Relaxed surfaces of SbVO5 (P41212)

Miller indices refer to the conventional cell with roughly a = 9.2 Å, c = 5.0 Å. A slab's termination, or an adsorbate's site, needn't be the most stable one. Unless it was free, the lattice is the bulk crystal's, which may come from another functional.

A (201) slab (60 O, 12 Sb and 12 V atoms), relaxed in r2SCAN+rVV10:
84
Lattice="9.2443 0 0 0 13.664 0 0 0 26.7815" pbc="T T F"
O 2.45 9.925 7.323
O 6.937 5.781 8.562
O 1.396 7.526 8.641
O 1.511 3.18 8.844
V 1.96 9.681 8.804
O 4.444 0.843 8.948
O 0.213 10.113 8.987
Sb 3.526 12.691 9.265
O 4.202 3.536 9.471
O 2.465 8.051 9.61
O 6.89 3.298 9.791
O 2.802 10.756 9.811
V 2.511 3.747 9.925
V 7.133 5.065 9.945
Sb 5.415 2.099 9.968
O 6.825 0.636 10.243
O 2.282 5.469 10.216
O 7.743 11.648 10.226
Sb 0.874 6.73 10.403
O 8.797 5.349 10.513
O 5.048 12.231 10.518
O 8.739 8.053 10.704
Sb 8.619 9.987 10.696
V 6.606 12.769 10.924
O 2.533 13.328 10.887
O 5.995 5.811 11.057
O 2.281 2.812 11.411
O 4.99 1.981 11.817
O 0.718 10.538 11.892
O 7.118 9.665 11.957
O 1.453 7.002 12.259
O 0.267 0.046 12.407
V 1.969 13.45 12.488
O 4.024 4.64 12.579
O 6.805 12.849 12.613
O 4.245 7.329 12.795
Sb 3.554 2.785 12.888
Sb 5.543 5.765 12.937
O 7.017 7.104 13.19
O 2.859 0.983 13.32
O 6.812 4.281 13.325
V 2.65 7.56 13.347
V 7.272 8.764 13.435
O 7.481 1.677 13.462
O 2.19 12.043 13.457
O 2.395 9.22 13.592
Sb 0.921 10.558 13.844
Sb 8.176 13.539 13.894
O 8.867 8.995 13.987
O 2.183 3.475 14.168
O 8.646 11.683 14.202
V 6.591 2.874 14.293
O 4.889 2.614 14.375
O 6.075 9.322 14.522
O 2.496 6.659 14.824
O 5.34 5.786 14.889
O 0.368 0.679 14.965
O 6.904 13.512 15.371
O 1.373 10.513 15.725
O 7.155 2.996 15.894
V 1.983 3.555 15.858
Sb 3.997 6.337 16.086
O 4.117 8.271 16.078
O 0.426 4.093 16.264
O 4.175 10.975 16.269
Sb 5.496 9.594 16.378
O 2.203 2.024 16.538
O 3.121 4.676 16.555
O 6.905 10.854 16.566
Sb 0.792 0.561 16.814
V 2.511 11.259 16.837
V 7.133 12.576 16.857
O 7.424 5.568 16.97
O 2.268 13.026 16.991
O 7.088 8.273 17.171
O 8.824 12.788 17.311
Sb 8.148 3.633 17.516
O 9.066 1.817 17.833
O 4.835 6.211 17.794
O 6.134 13.144 17.937
V 6.582 6.643 17.978
O 6.018 8.798 18.141
O 2.315 10.543 18.22
O 7.072 6.399 19.458

A (201) slab (60 O, 12 Sb and 12 V atoms), relaxed in r2SCAN+rVV10:
84
Lattice="9.2443 0 0 0 13.664 0 0 0 24.6761" pbc="T T F"
O 3.076 13.197 7.079
O 6.827 9.362 7.402
O 1.001 11.13 7.462
O 1.399 6.787 7.837
O 4.396 4.402 7.867
V 1.872 12.62 7.947
O 0.712 0.277 8.296
Sb 3.595 2.69 8.326
O 4.123 7.049 8.275
O 6.823 6.961 8.783
V 2.466 7.355 8.846
V 7.122 8.752 8.814
O 7.821 12.151 8.825
Sb 5.381 5.734 8.88
O 7.781 1.749 9.046
O 2.347 9.096 9.022
O 6.789 4.299 9.083
O 8.807 9.051 9.254
Sb 0.966 10.382 9.298
O 5.092 2.165 9.546
O 2.313 11.931 9.491
Sb 8.598 0.098 9.664
V 6.659 2.793 9.845
O 2.584 3.248 9.914
O 6.044 9.576 9.935
O 8.74 11.682 9.96
O 2.256 6.454 10.366
O 4.906 5.465 10.69
O 0.567 0.749 10.969
O 7.122 13.581 11.009
O 4.135 8.196 11.274
O 1.246 10.291 11.28
O 6.959 2.893 11.511
V 2.026 3.412 11.538
O 0.354 3.772 11.453
O 4.047 10.91 11.605
Sb 3.586 6.427 11.792
Sb 5.468 9.517 11.779
O 6.83 8.048 12.171
O 6.734 11.004 12.167
V 2.454 11.073 12.215
O 2.903 4.642 12.336
O 7.526 5.428 12.34
O 2.208 2.022 12.505
O 2.112 12.73 12.509
V 7.076 12.66 12.461
Sb 0.846 0.552 12.897
Sb 8.208 3.642 12.884
V 6.648 6.657 13.139
O 8.669 12.823 13.072
O 4.976 6.298 13.223
O 2.337 7.176 13.165
O 8.757 1.874 13.402
O 5.869 13.442 13.396
O 5.19 9.321 13.707
O 2.5 10.152 13.667
O 0.284 4.605 13.986
O 6.878 3.616 14.31
O 1.422 0.494 14.741
O 4.117 12.052 14.717
O 7.206 6.822 14.762
V 2.036 7.277 14.831
Sb 3.976 9.972 15.012
O 0.469 7.905 15.13
O 6.935 11.802 15.185
O 4.185 1.018 15.422
Sb 5.588 13.352 15.378
O 2.167 5.77 15.593
O 3.159 8.321 15.63
O 6.969 0.974 15.654
V 7.089 2.715 15.83
Sb 0.759 4.335 15.796
V 2.5 1.317 15.862
O 2.201 3.109 15.893
O 3.199 11.583 15.851
O 8.745 3.021 16.401
Sb 8.217 7.379 16.35
O 5.334 9.793 16.38
V 6.494 11.114 16.729
O 6.021 3.283 16.839
O 9.018 5.668 16.81
O 5.623 12.603 17.215
O 2.205 0.708 17.274
O 7.698 10.536 17.598

A (100) slab (40 O, 8 Sb and 8 V atoms), relaxed in r2SCAN+rVV10:
56
Lattice="5.0311 0 0 0 9.2443 0 0 0 32.3424" pbc="T T F"
O 3.046 5.342 6.307
O 0.599 2.013 7.607
Sb 3.756 5.532 7.942
O 4.938 6.998 8.369
V 4.996 2.458 8.973
O 4.684 4.25 8.971
O 3.467 1.623 9.151
O 2.406 5.986 9.266
O 1.755 8.705 9.452
V 1.166 7.15 9.58
O 1.025 2.081 10.305
Sb 2.527 0.896 10.688
O 4.036 8.931 10.933
O 0.673 6.896 11.178
O 3.326 2.238 11.953
O 1.565 0.168 12.207
Sb 5.023 8.32 12.465
O 3.545 7.048 12.925
V 3.73 2.004 13.595
O 4.285 0.393 13.753
O 2.147 4.866 13.92
O 0.967 7.437 13.927
O 4.933 3.137 14.008
V 2.423 6.551 14.101
O 2.356 2.174 14.606
Sb 1.306 3.685 15.311
O 3.002 6.789 15.69
O 0.244 5.22 15.793
O 2.759 4.024 16.549
O 0.487 2.455 16.653
Sb 3.822 5.559 17.031
O 4.872 7.071 17.736
V 4.938 2.694 18.241
O 2.418 6.108 18.334
O 3.482 1.808 18.415
O 4.663 4.379 18.423
O 1.769 8.851 18.589
V 1.214 7.24 18.748
O 1.03 2.196 19.418
Sb 2.507 0.925 19.878
O 4.08 9.076 20.135
O 0.811 7.007 20.389
O 3.188 2.348 21.164
O 1.521 0.314 21.41
Sb 0.012 8.348 21.655
O 3.54 7.163 22.038
V 3.682 2.094 22.763
O 4.27 0.539 22.89
O 4.921 3.259 23.076
O 0.951 7.621 23.191
O 2.169 4.994 23.372
V 2.48 6.787 23.37
O 2.422 2.246 23.973
Sb 1.241 3.713 24.401
O 3.115 7.231 24.735
O 0.531 3.902 26.035

A (201) slab (100 O, 20 Sb and 20 V atoms), relaxed in r2SCAN+rVV10 with the first 56 atoms held:
140
Lattice="9.2443 0 0 0 13.664 0 0 0 31.4836" pbc="T T F"
O 6.936 10.867 12.446
O 6.829 8.058 12.457
V 7.243 12.539 12.536
Sb 0.9 0.547 12.576
O 7.689 5.475 12.738
Sb 8.344 3.617 12.951
O 2.308 6.911 13.035
O 8.891 12.71 12.972
O 8.731 1.735 13.141
O 4.975 6.185 13.254
V 6.624 6.634 13.387
O 2.415 10.389 13.639
O 6.177 13.283 13.635
O 5.135 9.493 13.992
O 0.513 4.282 14.088
O 1.555 0.491 14.445
O 7.037 3.386 14.441
V 2.002 7.141 14.693
O 0.353 7.59 14.826
O 4.109 12.04 14.938
O 6.93 6.864 15.045
O 4.269 1.065 15.108
Sb 3.722 10.157 15.129
O 3.067 8.299 15.342
V 2.621 1.235 15.544
Sb 5.523 13.228 15.504
O 2.314 2.907 15.634
O 2.207 5.716 15.623
O 6.936 0.908 15.85
V 7.243 2.58 15.939
O 6.829 11.763 15.861
Sb 0.9 4.251 15.979
O 7.689 9.18 16.142
O 8.891 2.751 16.375
Sb 8.344 7.322 16.355
O 2.308 10.616 16.439
O 8.731 5.44 16.545
O 4.975 9.89 16.657
V 6.624 10.339 16.79
O 2.415 0.43 17.043
O 6.177 3.324 17.039
O 5.135 13.198 17.396
O 0.513 7.987 17.491
O 1.555 4.196 17.849
O 7.037 7.091 17.845
V 2.002 10.846 18.097
O 0.353 11.295 18.23
O 4.109 2.081 18.342
O 6.93 10.569 18.449
Sb 3.722 0.198 18.532
O 4.269 4.77 18.512
O 3.067 12.004 18.745
Sb 5.523 3.269 18.908
V 2.621 4.94 18.948
O 2.314 6.612 19.037
O 2.207 9.421 19.027
O 2.604 13.213 6.586
O 0.786 11.031 7.303
O 6.78 9.471 7.606
V 1.558 12.613 7.62
O 1.641 6.779 7.68
O 4.448 4.529 7.841
O 0.313 0.181 8.029
O 4.335 7.193 8.237
Sb 3.669 2.801 8.255
V 2.636 7.418 8.72
Sb 5.525 5.811 8.83
O 7.011 6.975 8.761
O 2.431 9.155 8.858
O 7.668 11.943 8.906
O 6.85 4.296 9.03
V 7.185 8.779 8.952
O 7.51 1.657 9.109
O 2.241 12.033 9.131
Sb 1.015 10.397 9.168
O 8.906 9.026 9.275
O 2.381 3.331 9.631
Sb 8.402 13.655 9.561
O 4.966 2.429 9.74
V 6.61 2.879 9.932
O 8.755 11.625 9.943
O 2.455 6.502 10.231
O 6.18 9.462 10.216
O 0.508 0.709 10.69
O 5.127 5.629 10.669
O 1.45 10.367 11.119
O 7.094 13.436 11.072
V 2.023 3.458 11.322
O 0.373 3.894 11.44
O 4.119 8.289 11.514
O 6.987 3.074 11.574
Sb 3.694 6.432 11.737
O 4.22 10.977 11.677
O 3.07 4.555 12.062
Sb 5.525 9.508 12.057
V 2.576 11.163 12.123
O 2.221 2.008 12.205
O 2.273 12.851 12.205
O 6.843 1.807 19.279
O 6.895 4.629 19.279
V 7.199 6.316 19.36
Sb 0.903 7.971 19.427
O 7.692 12.924 19.422
Sb 8.316 11.048 19.746
O 8.842 6.502 19.806
O 2.365 0.742 19.91
O 8.741 9.191 19.969
O 4.995 13.586 20.044
V 6.645 0.357 20.162
O 2.472 4.044 20.411
O 6.072 7.113 20.365
O 5.13 3.107 20.794
O 0.505 11.851 20.815
O 1.558 8.018 21.267
O 7.077 10.978 21.253
O 4.133 5.855 21.541
V 1.988 0.937 21.552
O 0.344 1.386 21.744
O 7.003 0.485 21.853
Sb 3.78 3.824 21.922
O 4.284 8.454 22.209
Sb 5.637 7.083 22.315
O 2.888 2.159 22.375
O 6.863 5.447 22.352
V 2.563 8.7 22.532
O 2.227 13.183 22.453
O 3.046 5.536 22.577
O 7.053 8.325 22.626
O 2.388 10.505 22.723
Sb 0.903 11.669 22.654
V 7.258 10.062 22.763
Sb 8.291 1.015 23.228
O 8.958 10.286 23.246
O 4.935 3.635 23.454
O 9.07 12.951 23.642
O 6.264 10.701 23.804
V 6.18 4.866 23.864
O 2.158 8.008 23.878
O 5.408 6.448 24.181
O 7.226 4.266 24.897
